Relaxed structures: Pnma HfSi(001) on P4mm PbTiO3(100)

3 cells of HfSi(001) on 5 of PbTiO3(100), with [010] along [010]; the film is strained by +3.6% and +0.5% in the plane and −1.0% along its normal. The learned potential PET-MAD placed the film on the substrate, for up to three pairs of terminations. DFT then relaxed up to 6 Å on each side of the interface, with the rest of the substrate held and the rest of the film rigid, and the same atoms of each slab alone.

The interface (30 Hf, 75 O, 25 Pb, 30 Si and 25 Ti atoms), relaxed in r2SCAN+rVV10:
185
Lattice="3.8953 0 0 0 20.6647 0 0 0 44.8" pbc="T T F"
O 1.945 2.581 6.862
Pb 0.01 3.959 6.874
O 1.945 6.714 6.862
Pb 0.01 8.092 6.874
O 1.945 10.847 6.862
Pb 0.01 12.225 6.874
O 1.945 14.98 6.862
Pb 0.01 16.358 6.874
O 1.945 19.113 6.862
Pb 0.01 20.491 6.874
O 1.941 0.439 8.723
Ti 1.952 2.214 8.71
O 3.893 2.579 8.742
O 1.941 4.572 8.723
Ti 1.952 6.347 8.71
O 3.893 6.712 8.742
O 1.941 8.704 8.723
Ti 1.952 10.479 8.71
O 3.893 10.844 8.742
O 1.941 12.838 8.723
Ti 1.952 14.613 8.71
O 3.893 14.977 8.742
O 1.941 16.97 8.723
Ti 1.952 18.745 8.71
O 3.893 19.11 8.742
O 1.944 2.558 10.714
Pb 0.008 4.118 10.738
O 1.944 6.691 10.714
Pb 0.008 8.251 10.738
O 1.944 10.824 10.714
Pb 0.008 12.384 10.738
O 1.944 14.957 10.714
Pb 0.008 16.517 10.738
O 1.944 19.09 10.714
Pb 0.008 20.65 10.738
O 1.948 0.443 12.648
Ti 1.948 2.231 12.648
O 0 2.542 12.648
O 1.948 4.576 12.648
Ti 1.948 6.364 12.648
O 0 6.676 12.648
O 1.948 8.709 12.648
Ti 1.948 10.496 12.648
O 0 10.808 12.648
O 1.948 12.842 12.648
Ti 1.948 14.629 12.648
O 0 14.941 12.648
O 1.948 16.975 12.648
Ti 1.948 18.762 12.648
O 0 19.074 12.648
Pb 0 0.016 14.596
O 1.948 2.542 14.596
Pb 0 4.149 14.596
O 1.948 6.676 14.596
Pb 0 8.282 14.596
O 1.948 10.808 14.596
Pb 0 12.415 14.596
O 1.948 14.941 14.596
Pb 0 16.548 14.596
O 1.948 19.074 14.596
O 1.948 0.443 16.543
Ti 1.948 2.231 16.543
O 0 2.542 16.543
O 1.948 4.576 16.543
Ti 1.948 6.364 16.543
O 0 6.676 16.543
O 1.948 8.709 16.543
Ti 1.948 10.496 16.543
O 0 10.808 16.543
O 1.948 12.842 16.543
Ti 1.948 14.629 16.543
O 0 14.941 16.543
O 1.948 16.975 16.543
Ti 1.948 18.762 16.543
O 0 19.074 16.543
Pb 0 0.016 18.491
O 1.948 2.542 18.491
Pb 0 4.149 18.491
O 1.948 6.676 18.491
Pb 0 8.282 18.491
O 1.948 10.808 18.491
Pb 0 12.415 18.491
O 1.948 14.941 18.491
Pb 0 16.548 18.491
O 1.948 19.074 18.491
O 1.948 12.764 20.31
O 0 14.886 20.343
Ti 1.948 2.329 20.383
Ti 1.949 10.623 20.439
Ti 1.949 14.566 20.408
Ti 1.948 18.705 20.425
O 0.001 19.117 20.429
O 1.948 0.559 20.523
Ti 1.948 6.312 20.533
O 0.001 6.694 20.485
O 0.001 10.805 20.486
O 1.948 16.948 20.455
O 1.949 4.51 20.602
O 1.948 8.778 20.564
O 0.001 2.586 20.767
Pb 0.002 8.501 22.137
Pb 0.003 12.619 22.312
O 1.947 14.722 22.258
O 1.949 19.101 22.32
Pb 0.001 20.585 22.324
O 1.949 11.053 22.391
Pb 0.003 16.262 22.397
O 1.949 6.669 22.483
Pb 0 3.856 22.818
O 1.949 2.454 23.382
O 1.949 16.629 24.073
O 1.949 8.901 24.206
Ti 1.95 18.46 24.208
O 0.002 18.855 24.186
Ti 1.949 7.025 24.327
Ti 1.95 10.743 24.346
O 0.002 11.35 24.35
O 0.002 6.841 24.532
O 1.95 13.133 24.957
O 1.95 20.285 25.047
Ti 1.949 1.581 25.061
O 1.95 5.196 25.209
O 0.002 1.282 25.3
O 0.002 14.899 25.288
Ti 1.95 15.078 25.27
Hf 0.002 12.698 26.078
Hf 0.002 19.771 26.156
Si 1.95 3.908 26.431
Hf 0.002 5.791 26.395
Si 1.95 17.69 26.659
Si 1.95 10.741 26.793
Hf 0.002 2.372 27.391
Si 1.95 7.334 27.571
Hf 0.002 16.072 27.565
Si 1.95 0.481 27.744
Si 1.95 14.157 27.73
Hf 0.002 9.267 27.78
Hf 1.95 4.861 28.984
Si 0.002 13.652 29.046
Si 0.002 6.737 29.058
Hf 1.95 11.791 29.12
Hf 1.95 18.695 29.058
Si 0.002 20.587 29.068
Si 0.002 3.307 30.122
Hf 1.95 8.254 30.225
Si 0.002 10.205 30.239
Si 0.002 17.092 30.153
Hf 1.95 1.409 30.275
Hf 1.95 15.166 30.255
Hf 0.003 5.821 31.599
Hf 0.003 12.71 31.599
Hf 0.003 19.598 31.599
Si 1.95 3.893 31.665
Si 1.95 10.781 31.665
Si 1.95 17.669 31.665
Si 1.951 0.448 32.786
Si 1.951 7.336 32.786
Si 1.951 14.224 32.786
Hf 0.002 2.377 32.852
Hf 0.002 9.265 32.852
Hf 0.002 16.153 32.852
Hf 1.95 4.844 34.198
Si 0.002 6.768 34.226
Hf 1.95 11.732 34.198
Si 0.002 13.656 34.226
Hf 1.95 18.62 34.198
Si 0.002 20.544 34.226
Hf 1.949 1.42 35.396
Si 0.001 3.343 35.387
Hf 1.949 8.308 35.396
Si 0.001 10.232 35.387
Hf 1.949 15.197 35.396
Si 0.001 17.12 35.387
Hf 0.003 5.866 36.772
Hf 0.003 12.754 36.772
Hf 0.003 19.642 36.772
Si 1.953 3.914 36.959
Si 1.953 10.803 36.959
Si 1.953 17.691 36.959
Hf 0.002 2.194 37.856
Hf 0.002 9.082 37.856
Hf 0.002 15.971 37.856
Si 1.951 0.418 37.953
Si 1.951 7.306 37.953
Si 1.951 14.194 37.953

The strained slab of Pnma HfSi(001) alone (30 Hf and 30 Si atoms), relaxed in r2SCAN+rVV10:
60
Lattice="3.8953 0 0 0 20.6647 0 0 0 25.6" pbc="T T F"
Si 1.95 3.85 7.044
Si 1.949 10.738 7.044
Si 1.949 17.626 7.044
Hf 0.002 5.604 7.154
Hf 0.002 12.493 7.154
Hf 0.002 19.381 7.154
Si 1.95 0.424 8.067
Si 1.95 7.312 8.067
Si 1.95 14.201 8.067
Hf 0.002 2.421 8.27
Hf 0.002 9.309 8.27
Hf 0.002 16.197 8.27
Hf 1.95 4.871 9.627
Si 0.002 6.779 9.636
Hf 1.95 11.759 9.627
Si 0.002 13.667 9.636
Hf 1.95 18.648 9.627
Si 0.002 20.555 9.636
Hf 1.95 1.401 10.79
Si 0.002 3.31 10.79
Hf 1.95 8.289 10.79
Si 0.002 10.198 10.79
Hf 1.95 15.177 10.79
Si 0.002 17.086 10.79
Si 1.95 3.89 12.239
Hf 0.002 5.819 12.173
Si 1.95 10.778 12.239
Hf 0.002 12.707 12.173
Si 1.95 17.666 12.239
Hf 0.002 19.595 12.173
Si 1.95 0.445 13.36
Hf 0.002 2.374 13.426
Si 1.95 7.333 13.36
Hf 0.002 9.262 13.426
Si 1.95 14.222 13.36
Hf 0.002 16.151 13.426
Hf 1.95 4.841 14.772
Si 0.002 6.765 14.8
Hf 1.95 11.729 14.772
Si 0.002 13.653 14.8
Hf 1.95 18.618 14.772
Si 0.002 20.542 14.8
Hf 1.948 1.418 15.97
Si 0.001 3.341 15.961
Hf 1.948 8.306 15.97
Si 0.001 10.229 15.961
Hf 1.948 15.194 15.97
Si 0.001 17.117 15.961
Hf 0.003 5.864 17.346
Hf 0.003 12.752 17.346
Hf 0.003 19.64 17.346
Si 1.952 3.912 17.533
Si 1.952 10.8 17.533
Si 1.952 17.688 17.533
Hf 0.002 2.192 18.43
Hf 0.002 9.08 18.43
Hf 0.002 15.968 18.43
Si 1.95 0.415 18.527
Si 1.95 7.303 18.527
Si 1.95 14.192 18.527

The interface (30 Hf, 75 O, 25 Pb, 30 Si and 25 Ti atoms), relaxed in r2SCAN+rVV10:
185
Lattice="3.8953 0 0 0 20.6647 0 0 0 44.8" pbc="T T F"
O 0.003 2.51 6.647
O 0.003 6.643 6.647
O 0.003 10.776 6.647
O 0.003 14.909 6.647
O 0.003 19.042 6.647
O 1.948 0.468 6.758
Ti 1.946 2.236 6.836
O 1.948 4.601 6.758
Ti 1.946 6.369 6.836
O 1.948 8.734 6.758
Ti 1.946 10.502 6.836
O 1.948 12.867 6.758
Ti 1.946 14.635 6.836
O 1.948 16.999 6.758
Ti 1.946 18.768 6.836
Pb 0 0.076 8.501
Pb 0 4.209 8.501
Pb 0 8.342 8.501
Pb 0 12.475 8.501
Pb 0 16.608 8.501
O 1.948 2.512 8.646
O 1.948 6.645 8.646
O 1.948 10.778 8.646
O 1.948 14.911 8.646
O 1.948 19.044 8.646
O 1.946 0.462 10.611
Ti 1.941 2.227 10.631
O 0.001 2.549 10.609
O 1.946 4.594 10.611
Ti 1.941 6.36 10.631
O 0.001 6.682 10.609
O 1.946 8.727 10.611
Ti 1.941 10.492 10.631
O 0.001 10.815 10.609
O 1.946 12.86 10.611
Ti 1.941 14.626 10.631
O 0.001 14.948 10.609
O 1.946 16.993 10.611
Ti 1.941 18.758 10.631
O 0.001 19.081 10.609
Pb 0 0.016 12.545
O 1.948 2.542 12.545
Pb 0 4.149 12.545
O 1.948 6.676 12.545
Pb 0 8.282 12.545
O 1.948 10.808 12.545
Pb 0 12.415 12.545
O 1.948 14.941 12.545
Pb 0 16.548 12.545
O 1.948 19.074 12.545
O 1.948 0.443 14.492
Ti 1.948 2.231 14.492
O 0 2.542 14.492
O 1.948 4.576 14.492
Ti 1.948 6.364 14.492
O 0 6.676 14.492
O 1.948 8.709 14.492
Ti 1.948 10.496 14.492
O 0 10.808 14.492
O 1.948 12.842 14.492
Ti 1.948 14.629 14.492
O 0 14.941 14.492
O 1.948 16.975 14.492
Ti 1.948 18.762 14.492
O 0 19.074 14.492
Pb 0 0.016 16.44
O 1.948 2.542 16.44
Pb 0 4.149 16.44
O 1.948 6.676 16.44
Pb 0 8.282 16.44
O 1.948 10.808 16.44
Pb 0 12.415 16.44
O 1.948 14.941 16.44
Pb 0 16.548 16.44
O 1.948 19.074 16.44
O 1.948 0.443 18.388
Ti 1.948 2.231 18.388
O 0 2.542 18.388
O 1.948 4.576 18.388
Ti 1.948 6.364 18.388
O 0 6.676 18.388
O 1.948 8.709 18.388
Ti 1.948 10.496 18.388
O 0 10.808 18.388
O 1.948 12.842 18.388
Ti 1.948 14.629 18.388
O 0 14.941 18.388
O 1.948 16.975 18.388
Ti 1.948 18.762 18.388
O 0 19.074 18.388
O 1.947 19.093 20.233
Pb 0 0.033 20.294
Pb 0 4.091 20.34
O 1.948 6.705 20.285
Pb 0 8.284 20.304
Pb 0 16.902 20.338
O 1.948 2.461 20.384
O 1.948 10.838 20.424
Pb 0 12.328 20.384
O 1.948 14.794 20.378
O 1.947 16.911 22.089
O 3.895 18.973 22.055
O 1.948 4.519 22.188
Ti 1.948 6.321 22.223
O 0 6.647 22.187
O 1.948 8.675 22.225
Ti 1.949 14.922 22.155
O 1.948 0.377 22.297
Ti 1.949 2.144 22.337
Ti 1.948 18.992 22.336
O 0 2.456 22.352
Ti 1.948 10.39 22.519
O 0 10.877 22.522
O 0 14.949 22.502
O 1.948 13.053 22.708
Pb 0.001 4.295 24.028
Pb 0 12.914 24.044
Pb 0 17.035 24.014
O 1.948 6.572 24.093
O 1.946 18.843 24.066
Pb 0.001 7.96 24.283
O 1.948 2.663 24.427
O 1.948 10.141 24.473
O 1.948 15.623 24.862
Pb 0.01 20.589 25.21
Hf 1.949 2.656 26.456
Hf 1.949 9.935 26.453
Hf 1.949 16.334 26.665
Si 0.002 18.24 26.836
Si 0.001 4.505 26.852
Si 0.001 11.626 26.863
Si 0.001 8.129 27.651
Si 0.001 1.145 27.827
Hf 1.949 6.036 27.881
Si 0.001 14.894 27.897
Hf 1.95 19.777 27.944
Hf 1.949 12.974 28.035
Si 1.949 8.618 29.234
Si 1.949 1.68 29.292
Hf 0.001 3.585 29.347
Hf 0.001 10.506 29.331
Si 1.949 15.466 29.366
Hf 0.002 17.369 29.372
Si 1.949 5.165 30.435
Hf 0.001 7.089 30.437
Hf 0.001 0.176 30.498
Si 1.949 12.033 30.5
Hf 0.001 13.952 30.535
Si 1.949 18.933 30.464
Hf 1.949 2.648 31.866
Si 0.001 4.577 31.932
Hf 1.949 9.536 31.866
Si 0.001 11.465 31.932
Hf 1.949 16.424 31.866
Si 0.001 18.353 31.932
Si 0.002 1.133 33.053
Hf 1.948 6.093 33.118
Si 0.002 8.022 33.053
Hf 1.948 12.981 33.118
Si 0.002 14.91 33.053
Hf 1.948 19.869 33.118
Si 1.949 1.702 34.493
Hf 0.001 3.626 34.464
Si 1.949 8.59 34.493
Hf 0.001 10.514 34.464
Si 1.949 15.478 34.493
Hf 0.001 17.402 34.464
Hf 0 0.161 35.663
Si 1.947 5.126 35.653
Hf 0 7.049 35.663
Si 1.947 12.014 35.653
Hf 0 13.937 35.663
Si 1.947 18.902 35.653
Hf 1.949 2.603 37.038
Hf 1.949 9.492 37.038
Hf 1.949 16.38 37.038
Si 0.004 4.555 37.226
Si 0.004 11.443 37.226
Si 0.004 18.331 37.226
Hf 1.948 6.275 38.123
Hf 1.948 13.163 38.123
Hf 1.948 20.052 38.123
Si 0.002 1.163 38.22
Si 0.002 8.052 38.22
Si 0.002 14.94 38.22
